Relaxed structures from a DFT study of SiCl4 adsorbed on Ir(111), with a quarter layer of O in fcc hollows (2×2)

They can include metastable forms and reference structures, such as a clean host or a free molecule. Learned potentials proposed many of the starting structures, and made any amorphous part.

A slab (Cl4Ir64O4Si), relaxed in r2SCAN+rVV10 with the first 32 atoms held:
73
Lattice="10.8437 0 0 -5.4218 9.3909 0 0 0 29" pbc="T T F"
Ir 0 1.565 5
Ir 2.711 1.565 5
Ir 5.422 1.565 5
Ir 8.133 1.565 5
Ir -1.355 3.913 5
Ir 1.355 3.913 5
Ir 4.066 3.913 5
Ir 6.777 3.913 5
Ir -2.711 6.261 5
Ir 0 6.261 5
Ir 2.711 6.261 5
Ir 5.422 6.261 5
Ir -4.066 8.608 5
Ir -1.355 8.608 5
Ir 1.355 8.608 5
Ir 4.066 8.608 5
Ir 1.355 0.783 7.213
Ir 4.066 0.783 7.213
Ir 6.777 0.783 7.213
Ir 9.488 0.783 7.213
Ir 0 3.13 7.213
Ir 2.711 3.13 7.213
Ir 5.422 3.13 7.213
Ir 8.133 3.13 7.213
Ir -1.355 5.478 7.213
Ir 1.355 5.478 7.213
Ir 4.066 5.478 7.213
Ir 6.777 5.478 7.213
Ir -2.711 7.826 7.213
Ir 0 7.826 7.213
Ir 2.711 7.826 7.213
Ir 5.422 7.826 7.213
Ir -1.353 2.348 9.388
Ir 1.356 2.334 9.394
Ir 4.074 2.345 9.377
Ir 6.781 2.344 9.39
Ir -2.702 4.692 9.392
Ir -0.011 4.698 9.426
Ir 2.711 4.697 9.373
Ir 5.424 4.69 9.375
Ir -4.055 7.04 9.374
Ir -1.341 7.035 9.435
Ir 1.348 7.061 9.432
Ir 4.077 7.051 9.398
Ir -5.413 9.385 9.368
Ir -2.699 9.382 9.378
Ir 0.015 9.381 9.403
Ir 2.706 9.384 9.399
Ir 1.378 3.877 11.535
Ir 2.754 6.256 11.539
Ir 0.063 1.566 11.615
Ir 2.667 1.585 11.631
Ir 5.451 1.619 11.623
Ir 8.07 1.613 11.61
Ir -1.342 3.911 11.623
Ir 4.024 3.939 11.554
Ir 6.752 3.856 11.621
Ir 0.008 6.248 11.595
Ir -2.702 6.3 11.615
Ir 5.384 6.288 11.631
Ir -4.061 8.607 11.557
Ir -1.385 8.579 11.617
Ir 1.371 8.602 11.633
Ir 4.107 8.561 11.618
O 9.48 0.804 12.832
O 4.072 0.801 12.86
O 6.763 5.449 12.859
O 0.266 6.095 13.591
Cl 1.421 8.82 13.917
Cl -1.511 3.761 14.126
Si -0.672 5.612 14.756
Cl -2.22 6.835 15.202
Cl 0.358 5.176 16.431

A slab (Cl4Ir64O4Si), relaxed in r2SCAN+rVV10 with the first 32 atoms held:
73
Lattice="10.8437 0 0 -5.4218 9.3909 0 0 0 29" pbc="T T F"
Ir 0 1.565 5
Ir 2.711 1.565 5
Ir 5.422 1.565 5
Ir 8.133 1.565 5
Ir -1.355 3.913 5
Ir 1.355 3.913 5
Ir 4.066 3.913 5
Ir 6.777 3.913 5
Ir -2.711 6.261 5
Ir 0 6.261 5
Ir 2.711 6.261 5
Ir 5.422 6.261 5
Ir -4.066 8.608 5
Ir -1.355 8.608 5
Ir 1.355 8.608 5
Ir 4.066 8.608 5
Ir 1.355 0.783 7.213
Ir 4.066 0.783 7.213
Ir 6.777 0.783 7.213
Ir 9.488 0.783 7.213
Ir 0 3.13 7.213
Ir 2.711 3.13 7.213
Ir 5.422 3.13 7.213
Ir 8.133 3.13 7.213
Ir -1.355 5.478 7.213
Ir 1.355 5.478 7.213
Ir 4.066 5.478 7.213
Ir 6.777 5.478 7.213
Ir -2.711 7.826 7.213
Ir 0 7.826 7.213
Ir 2.711 7.826 7.213
Ir 5.422 7.826 7.213
Ir 1.358 2.346 9.397
Ir 4.07 2.349 9.382
Ir 6.782 2.345 9.394
Ir -1.352 2.351 9.395
Ir -2.702 4.69 9.388
Ir -0.001 4.69 9.395
Ir 2.719 4.69 9.377
Ir 5.422 4.691 9.381
Ir -4.062 7.045 9.381
Ir -1.351 7.04 9.394
Ir 1.36 7.046 9.38
Ir 4.071 7.041 9.397
Ir -5.413 9.386 9.377
Ir -2.71 9.387 9.382
Ir 0.008 9.386 9.379
Ir 2.71 9.386 9.38
Ir 0.066 1.589 11.625
Ir 2.655 1.597 11.635
Ir 5.475 1.595 11.632
Ir 8.064 1.593 11.628
Ir 1.368 3.843 11.625
Ir 6.767 3.833 11.622
Ir -1.357 3.914 11.606
Ir 4.069 3.913 11.559
Ir -2.647 6.309 11.623
Ir -0.058 6.307 11.628
Ir 2.769 6.294 11.633
Ir 5.354 6.3 11.632
Ir -1.354 8.548 11.632
Ir 4.067 8.541 11.633
Ir -4.065 8.606 11.559
Ir 1.358 8.607 11.56
O 4.067 0.783 12.842
O 9.486 0.787 12.829
O 1.35 5.478 12.829
O 6.781 5.476 12.81
Cl -1.11 3.777 14.293
Cl 6.579 3.611 15.358
Cl -2.619 6.528 15.414
Si -2.495 4.531 15.63
Cl -1.769 4.083 17.461

A slab (Cl4Ir64O4Si), relaxed in r2SCAN+rVV10 with the first 32 atoms held:
73
Lattice="10.8437 0 0 -5.4218 9.3909 0 0 0 29" pbc="T T F"
Ir 0 1.565 5
Ir 2.711 1.565 5
Ir 5.422 1.565 5
Ir 8.133 1.565 5
Ir -1.355 3.913 5
Ir 1.355 3.913 5
Ir 4.066 3.913 5
Ir 6.777 3.913 5
Ir -2.711 6.261 5
Ir 0 6.261 5
Ir 2.711 6.261 5
Ir 5.422 6.261 5
Ir -4.066 8.608 5
Ir -1.355 8.608 5
Ir 1.355 8.608 5
Ir 4.066 8.608 5
Ir 1.355 0.783 7.213
Ir 4.066 0.783 7.213
Ir 6.777 0.783 7.213
Ir 9.488 0.783 7.213
Ir 0 3.13 7.213
Ir 2.711 3.13 7.213
Ir 5.422 3.13 7.213
Ir 8.133 3.13 7.213
Ir -1.355 5.478 7.213
Ir 1.355 5.478 7.213
Ir 4.066 5.478 7.213
Ir 6.777 5.478 7.213
Ir -2.711 7.826 7.213
Ir 0 7.826 7.213
Ir 2.711 7.826 7.213
Ir 5.422 7.826 7.213
Ir -1.34 2.348 9.402
Ir 1.358 2.339 9.423
Ir 4.067 2.345 9.367
Ir 6.774 2.353 9.399
Ir -2.703 4.695 9.373
Ir 0.003 4.692 9.378
Ir 2.718 4.695 9.367
Ir 5.424 4.694 9.372
Ir -4.063 7.049 9.399
Ir -1.353 7.041 9.398
Ir 1.357 7.046 9.387
Ir 4.073 7.038 9.407
Ir -2.714 9.384 9.403
Ir 0.021 9.377 9.405
Ir 2.715 9.387 9.383
Ir 5.423 9.382 9.455
Ir 8.103 1.611 11.529
Ir -1.356 3.902 11.55
Ir 0.008 1.593 11.6
Ir 2.703 1.605 11.614
Ir 5.456 1.606 11.619
Ir 1.371 3.889 11.61
Ir 4.073 3.903 11.559
Ir 6.772 3.874 11.627
Ir 2.752 6.209 11.587
Ir -2.652 6.279 11.63
Ir -0.047 6.277 11.638
Ir 5.382 6.25 11.616
Ir -1.338 8.541 11.627
Ir -4.076 8.612 11.631
Ir 1.381 8.631 11.592
Ir 4.047 8.597 11.579
O 4.08 0.76 12.856
O 1.343 5.478 12.878
O 6.795 5.49 12.867
O -0.219 1.657 13.622
Cl 2.727 8.652 13.628
Cl -4.019 8.54 14.136
Si 0.681 1.053 14.763
Cl 2.31 2.156 15.243
Cl -0.373 0.662 16.44

A slab (Cl4Ir64O4Si), relaxed in r2SCAN+rVV10 with the first 32 atoms held:
73
Lattice="10.8437 0 0 -5.4218 9.3909 0 0 0 29" pbc="T T F"
Ir 0 1.565 5
Ir 2.711 1.565 5
Ir 5.422 1.565 5
Ir 8.133 1.565 5
Ir -1.355 3.913 5
Ir 1.355 3.913 5
Ir 4.066 3.913 5
Ir 6.777 3.913 5
Ir -2.711 6.261 5
Ir 0 6.261 5
Ir 2.711 6.261 5
Ir 5.422 6.261 5
Ir -4.066 8.608 5
Ir -1.355 8.608 5
Ir 1.355 8.608 5
Ir 4.066 8.608 5
Ir 1.355 0.783 7.213
Ir 4.066 0.783 7.213
Ir 6.777 0.783 7.213
Ir 9.488 0.783 7.213
Ir 0 3.13 7.213
Ir 2.711 3.13 7.213
Ir 5.422 3.13 7.213
Ir 8.133 3.13 7.213
Ir -1.355 5.478 7.213
Ir 1.355 5.478 7.213
Ir 4.066 5.478 7.213
Ir 6.777 5.478 7.213
Ir -2.711 7.826 7.213
Ir 0 7.826 7.213
Ir 2.711 7.826 7.213
Ir 5.422 7.826 7.213
Ir -1.351 2.349 9.382
Ir 1.36 2.346 9.396
Ir 6.78 2.346 9.395
Ir 4.07 2.351 9.394
Ir -2.703 4.69 9.377
Ir 0 4.691 9.381
Ir 2.721 4.69 9.389
Ir 5.421 4.691 9.393
Ir -4.062 7.046 9.38
Ir -1.351 7.041 9.397
Ir 1.359 7.045 9.381
Ir 4.07 7.04 9.394
Ir -5.414 9.387 9.38
Ir -2.711 9.386 9.38
Ir 0.009 9.386 9.377
Ir 2.712 9.387 9.381
Ir 0.054 1.596 11.632
Ir 2.643 1.593 11.627
Ir 5.489 1.59 11.627
Ir 8.077 1.596 11.634
Ir 1.344 3.841 11.626
Ir 6.788 3.835 11.622
Ir -1.354 3.913 11.559
Ir 4.071 3.914 11.605
Ir -2.645 6.298 11.631
Ir -0.06 6.296 11.634
Ir 2.768 6.307 11.628
Ir 5.356 6.309 11.623
Ir -1.354 8.542 11.633
Ir 4.067 8.547 11.632
Ir -4.064 8.606 11.56
Ir 1.357 8.607 11.558
O 4.067 0.787 12.829
O 9.488 0.782 12.842
O 1.36 5.477 12.828
O 6.774 5.477 12.81
Cl 3.839 3.782 14.298
Cl 6.982 3.687 15.396
Cl 5.294 6.581 15.371
Si 5.197 4.587 15.632
Cl 4.461 4.174 17.466

A slab (Cl4Ir64O4Si), relaxed in r2SCAN+rVV10 with the first 32 atoms held:
73
Lattice="10.8437 0 0 -5.4218 9.3909 0 0 0 29" pbc="T T F"
Ir 0 1.565 5
Ir 2.711 1.565 5
Ir 5.422 1.565 5
Ir 8.133 1.565 5
Ir -1.355 3.913 5
Ir 1.355 3.913 5
Ir 4.066 3.913 5
Ir 6.777 3.913 5
Ir -2.711 6.261 5
Ir 0 6.261 5
Ir 2.711 6.261 5
Ir 5.422 6.261 5
Ir -4.066 8.608 5
Ir -1.355 8.608 5
Ir 1.355 8.608 5
Ir 4.066 8.608 5
Ir 1.355 0.783 7.213
Ir 4.066 0.783 7.213
Ir 6.777 0.783 7.213
Ir 9.488 0.783 7.213
Ir 0 3.13 7.213
Ir 2.711 3.13 7.213
Ir 5.422 3.13 7.213
Ir 8.133 3.13 7.213
Ir -1.355 5.478 7.213
Ir 1.355 5.478 7.213
Ir 4.066 5.478 7.213
Ir 6.777 5.478 7.213
Ir -2.711 7.826 7.213
Ir 0 7.826 7.213
Ir 2.711 7.826 7.213
Ir 5.422 7.826 7.213
Ir -1.351 2.35 9.381
Ir 1.359 2.344 9.396
Ir 6.782 2.345 9.397
Ir 4.071 2.351 9.38
Ir -2.702 4.691 9.377
Ir 0.002 4.691 9.382
Ir 2.719 4.691 9.38
Ir 5.422 4.69 9.38
Ir -4.062 7.046 9.393
Ir -1.352 7.042 9.395
Ir 1.36 7.044 9.381
Ir 4.07 7.042 9.394
Ir -5.412 9.385 9.389
Ir -2.712 9.386 9.394
Ir 0.009 9.386 9.377
Ir 2.711 9.387 9.381
Ir 0.056 1.611 11.626
Ir 2.653 1.611 11.626
Ir 5.481 1.597 11.633
Ir 8.072 1.599 11.634
Ir 6.778 3.837 11.631
Ir -1.355 3.912 11.559
Ir 1.356 3.851 11.632
Ir 4.07 3.912 11.56
Ir -2.638 6.291 11.622
Ir -0.055 6.293 11.634
Ir 2.764 6.291 11.632
Ir 5.347 6.294 11.623
Ir -1.343 8.539 11.627
Ir 4.055 8.536 11.628
Ir -4.065 8.604 11.605
Ir 1.358 8.608 11.558
O 4.063 0.78 12.829
O 9.491 0.78 12.828
O 1.356 5.478 12.842
O 6.777 5.482 12.81
Cl -4.063 8.876 14.296
Cl -2.411 6.2 15.397
Cl 5.083 6.221 15.372
Si -4.081 7.299 15.632
Cl -4.091 8.145 17.465

A slab (Cl4Ir64O4Si), relaxed in rev-vdW-DF2 with the first 32 atoms held:
73
Lattice="10.9141 0 0 -5.4571 9.4519 0 0 0 29.1885" pbc="T T F"
Ir 0 1.575 5.033
Ir 2.729 1.575 5.033
Ir 5.457 1.575 5.033
Ir 8.186 1.575 5.033
Ir -1.364 3.938 5.033
Ir 1.364 3.938 5.033
Ir 4.092 3.938 5.033
Ir 6.821 3.938 5.033
Ir -2.729 6.302 5.033
Ir 0 6.302 5.033
Ir 2.729 6.302 5.033
Ir 5.457 6.302 5.033
Ir -4.092 8.664 5.033
Ir -1.364 8.664 5.033
Ir 1.364 8.664 5.033
Ir 4.092 8.664 5.033
Ir 1.364 0.788 7.26
Ir 4.092 0.788 7.26
Ir 6.821 0.788 7.26
Ir 9.55 0.788 7.26
Ir 0 3.15 7.26
Ir 2.729 3.15 7.26
Ir 5.457 3.15 7.26
Ir 8.186 3.15 7.26
Ir -1.364 5.514 7.26
Ir 1.364 5.514 7.26
Ir 4.092 5.514 7.26
Ir 6.821 5.514 7.26
Ir -2.729 7.877 7.26
Ir 0 7.877 7.26
Ir 2.729 7.877 7.26
Ir 5.457 7.877 7.26
Ir 4.096 2.363 9.444
Ir -2.72 4.721 9.447
Ir 2.735 4.722 9.439
Ir 5.458 4.722 9.443
Ir -4.089 7.09 9.443
Ir 1.368 7.091 9.442
Ir -5.45 9.448 9.439
Ir -2.727 9.449 9.444
Ir 0.006 9.448 9.441
Ir 2.729 9.448 9.442
Ir -1.361 2.366 9.454
Ir 1.367 2.362 9.464
Ir 6.825 2.361 9.462
Ir -0.001 4.722 9.453
Ir -1.36 7.087 9.461
Ir 4.096 7.087 9.465
Ir 4.095 3.938 11.634
Ir -4.091 8.662 11.634
Ir 1.366 8.663 11.634
Ir 0.06 1.598 11.699
Ir 2.676 1.606 11.708
Ir 5.507 1.604 11.705
Ir 8.123 1.602 11.702
Ir -1.365 3.939 11.672
Ir 1.375 3.875 11.698
Ir 6.813 3.868 11.697
Ir -2.671 6.344 11.696
Ir -0.054 6.343 11.702
Ir 2.782 6.332 11.706
Ir 5.396 6.337 11.707
Ir -1.364 8.607 11.705
Ir 4.093 8.603 11.706
O 4.093 0.787 12.933
O 9.548 0.791 12.924
O 1.36 5.513 12.924
O 6.825 5.512 12.909
Cl -1.103 3.785 14.458
Cl -2.547 6.609 15.531
Cl 6.657 3.712 15.578
Si -2.45 4.602 15.809
Cl -1.711 4.197 17.659

A slab (Cl4Ir64O4Si), relaxed in vdW-DF2 with the first 32 atoms held:
73
Lattice="11.2731 0 0 -5.6365 9.7628 0 0 0 30.1484" pbc="T T F"
Ir 0 1.627 5.198
Ir 2.818 1.627 5.198
Ir 5.637 1.627 5.198
Ir 8.455 1.627 5.198
Ir -1.409 4.068 5.198
Ir 1.409 4.068 5.198
Ir 4.227 4.068 5.198
Ir 7.045 4.068 5.198
Ir -2.818 6.509 5.198
Ir 0 6.509 5.198
Ir 2.818 6.509 5.198
Ir 5.637 6.509 5.198
Ir -4.227 8.949 5.198
Ir -1.409 8.949 5.198
Ir 1.409 8.949 5.198
Ir 4.227 8.949 5.198
Ir 1.409 0.814 7.499
Ir 4.227 0.814 7.499
Ir 7.045 0.814 7.499
Ir 9.864 0.814 7.499
Ir 0 3.254 7.499
Ir 2.818 3.254 7.499
Ir 5.637 3.254 7.499
Ir 8.455 3.254 7.499
Ir -1.409 5.695 7.499
Ir 1.409 5.695 7.499
Ir 4.227 5.695 7.499
Ir 7.045 5.695 7.499
Ir -2.818 8.136 7.499
Ir 0 8.136 7.499
Ir 2.818 8.136 7.499
Ir 5.637 8.136 7.499
Ir -1.407 2.442 9.748
Ir 4.229 2.441 9.746
Ir -2.811 4.877 9.742
Ir 0.001 4.879 9.748
Ir 2.826 4.877 9.74
Ir 5.636 4.879 9.746
Ir -4.226 7.323 9.746
Ir 1.412 7.323 9.745
Ir -5.629 9.758 9.741
Ir -2.818 9.761 9.746
Ir 0.008 9.758 9.74
Ir 2.819 9.76 9.745
Ir 1.409 2.441 9.77
Ir 7.046 2.44 9.767
Ir -1.408 7.322 9.767
Ir 4.227 7.322 9.77
Ir -1.409 4.068 12.012
Ir 4.23 4.067 12.006
Ir -4.226 8.947 12.006
Ir 1.412 8.948 12.005
Ir 0.096 1.679 12.109
Ir 2.72 1.684 12.115
Ir 5.726 1.678 12.112
Ir 8.35 1.682 12.111
Ir 1.412 3.958 12.11
Ir 7.042 3.951 12.102
Ir -2.719 6.571 12.102
Ir -0.1 6.572 12.111
Ir 2.909 6.564 12.113
Ir 5.528 6.571 12.113
Ir -1.408 8.847 12.112
Ir 4.225 8.843 12.113
O 9.861 0.819 13.244
O 1.403 5.694 13.244
O 7.046 5.695 13.221
O 4.225 0.815 13.254
Cl -1.206 3.938 15.394
Cl 6.769 3.884 16.069
Cl -2.814 6.814 16.085
Si -2.72 4.806 16.511
Cl -2.291 4.547 18.504

A slab (Cl4Ir64O4Si), relaxed in rev-vdW-DF2 with the first 32 atoms held:
73
Lattice="10.9141 0 0 -5.4571 9.4519 0 0 0 29.1885" pbc="T T F"
Ir 0 1.575 5.033
Ir 2.729 1.575 5.033
Ir 5.457 1.575 5.033
Ir 8.186 1.575 5.033
Ir -1.364 3.938 5.033
Ir 1.364 3.938 5.033
Ir 4.092 3.938 5.033
Ir 6.821 3.938 5.033
Ir -2.729 6.302 5.033
Ir 0 6.302 5.033
Ir 2.729 6.302 5.033
Ir 5.457 6.302 5.033
Ir -4.092 8.664 5.033
Ir -1.364 8.664 5.033
Ir 1.364 8.664 5.033
Ir 4.092 8.664 5.033
Ir 1.364 0.788 7.26
Ir 4.092 0.788 7.26
Ir 6.821 0.788 7.26
Ir 9.55 0.788 7.26
Ir 0 3.15 7.26
Ir 2.729 3.15 7.26
Ir 5.457 3.15 7.26
Ir 8.186 3.15 7.26
Ir -1.364 5.514 7.26
Ir 1.364 5.514 7.26
Ir 4.092 5.514 7.26
Ir 6.821 5.514 7.26
Ir -2.729 7.877 7.26
Ir 0 7.877 7.26
Ir 2.729 7.877 7.26
Ir 5.457 7.877 7.26
Ir 4.092 2.359 9.43
Ir -2.722 4.726 9.435
Ir 0.003 4.723 9.439
Ir 2.733 4.726 9.429
Ir 5.459 4.725 9.434
Ir 1.366 7.093 9.449
Ir 2.732 9.449 9.444
Ir -1.348 2.362 9.462
Ir 1.366 2.354 9.489
Ir 6.815 2.37 9.462
Ir -4.09 7.096 9.459
Ir -1.362 7.087 9.463
Ir 4.099 7.084 9.471
Ir -2.733 9.444 9.463
Ir 0.02 9.439 9.464
Ir 5.457 9.446 9.515
Ir 8.157 1.621 11.604
Ir -1.366 3.927 11.624
Ir 4.099 3.929 11.633
Ir 0.009 1.602 11.681
Ir 2.726 1.611 11.685
Ir 5.489 1.615 11.691
Ir 1.379 3.916 11.683
Ir 6.816 3.901 11.7
Ir -2.673 6.318 11.701
Ir -0.046 6.316 11.71
Ir 2.768 6.251 11.661
Ir 5.42 6.289 11.687
Ir -1.348 8.601 11.699
Ir -4.103 8.667 11.703
Ir 1.387 8.687 11.665
Ir 4.075 8.653 11.654
O 4.108 0.765 12.947
O 1.351 5.514 12.964
O 6.841 5.525 12.955
O -0.211 1.661 13.714
Cl 2.74 8.71 13.711
Cl -4.048 8.574 14.228
Si 0.682 1.036 14.867
Cl 2.321 2.124 15.394
Cl 10.502 0.625 16.531

A slab (Cl4Ir64O4Si), relaxed in vdW-DF2 with the first 32 atoms held:
73
Lattice="11.2731 0 0 -5.6365 9.7628 0 0 0 30.1484" pbc="T T F"
Ir 0 1.627 5.198
Ir 2.818 1.627 5.198
Ir 5.637 1.627 5.198
Ir 8.455 1.627 5.198
Ir -1.409 4.068 5.198
Ir 1.409 4.068 5.198
Ir 4.227 4.068 5.198
Ir 7.045 4.068 5.198
Ir -2.818 6.509 5.198
Ir 0 6.509 5.198
Ir 2.818 6.509 5.198
Ir 5.637 6.509 5.198
Ir -4.227 8.949 5.198
Ir -1.409 8.949 5.198
Ir 1.409 8.949 5.198
Ir 4.227 8.949 5.198
Ir 1.409 0.814 7.499
Ir 4.227 0.814 7.499
Ir 7.045 0.814 7.499
Ir 9.864 0.814 7.499
Ir 0 3.254 7.499
Ir 2.818 3.254 7.499
Ir 5.637 3.254 7.499
Ir 8.455 3.254 7.499
Ir -1.409 5.695 7.499
Ir 1.409 5.695 7.499
Ir 4.227 5.695 7.499
Ir 7.045 5.695 7.499
Ir -2.818 8.136 7.499
Ir 0 8.136 7.499
Ir 2.818 8.136 7.499
Ir 5.637 8.136 7.499
Ir 4.223 2.434 9.733
Ir -2.809 4.881 9.735
Ir 0.002 4.879 9.74
Ir 2.825 4.88 9.729
Ir 5.639 4.882 9.736
Ir 2.818 9.761 9.743
Ir -1.391 2.44 9.762
Ir 1.405 2.432 9.794
Ir 7.033 2.452 9.76
Ir -4.225 7.327 9.76
Ir -1.409 7.321 9.77
Ir 1.408 7.324 9.752
Ir 4.23 7.315 9.773
Ir 0.023 9.745 9.776
Ir -2.821 9.756 9.763
Ir 5.633 9.752 9.823
Ir 8.421 1.687 11.972
Ir -1.409 4.05 11.997
Ir 4.243 4.054 12.007
Ir 4.208 8.935 12.029
Ir 1.435 8.981 12.04
Ir 0.012 1.647 12.073
Ir 2.757 1.704 12.085
Ir 5.726 1.699 12.1
Ir 1.427 4.002 12.088
Ir 7.047 3.986 12.107
Ir -2.723 6.547 12.113
Ir -0.085 6.542 12.12
Ir 2.894 6.457 12.053
Ir 5.544 6.525 12.092
Ir -1.396 8.828 12.11
Ir -4.243 8.949 12.06
O 4.234 0.794 13.24
O 1.384 5.696 13.302
O 7.06 5.713 13.276
O -0.215 1.683 14.16
Cl 2.811 8.957 14.198
Cl -4.236 8.908 14.86
Si 0.622 1.087 15.381
Cl 2.264 2.222 15.92
Cl 10.709 0.782 17.031
